Relaxed crystal structures

Sr2La2CoW2O12 (R-3m), relaxed in r2SCAN+U:
{"group": "R-3m", "cell": {"a": 5.587, "c": 26.792}, "sites": [["Sr", "6c", 0, 0, 0.1356], ["La", "6c", 0, 0, 0.2923], ["Co", "3a", 0, 0, 0], ["W", "6c", 0, 0, 0.4222], ["O", "18h", 0.1558, 0.8442, 0.6261], ["O", "18h", 0.165, 0.835, 0.212]]}

LaCoO3 (C2/c), relaxed in r2SCANh:
{"group": "C2/c", "cell": {"a": 9.369, "b": 5.44, "c": 5.385, "beta": 124.2}, "sites": [["La", "4e", 0, 0.2482, 0.25], ["Co", "4c", 0.25, 0.25, 0], ["O", "4e", 0, 0.689, 0.25], ["O", "8f", 0.2182, 0.0129, 0.6978]]}

SrCo4O8 (C2/m), relaxed in r2SCAN+U:
{"group": "C2/m", "cell": {"a": 9.692, "b": 5.626, "c": 6.654, "beta": 117.9}, "sites": [["Sr", "2a", 0, 0, 0], ["Co", "2c", 0, 0, 0.5], ["Co", "2d", 0, 0.5, 0.5], ["Co", "4f", 0.25, 0.25, 0.5], ["O", "4i", 0.2214, 0, 0.662], ["O", "4i", 0.2776, 0, 0.3325], ["O", "8j", 0.0327, 0.25, 0.3344]]}

Sr2CoWO6 (P21/c), relaxed in r2SCAN+U:
{"group": "P2_1/c", "cell": {"a": 5.621, "b": 5.612, "c": 9.708, "beta": 125.27}, "sites": [["Sr", "4e", 0.253, 0.0199, 0.7499], ["Co", "2a", 0, 0, 0], ["W", "2d", 0.5, 0, 0.5], ["O", "4e", 0.208, 0.0077, 0.2609], ["O", "4e", 0.2645, 0.7162, 0.0266], ["O", "4e", 0.3146, 0.2363, 0.0284]]}
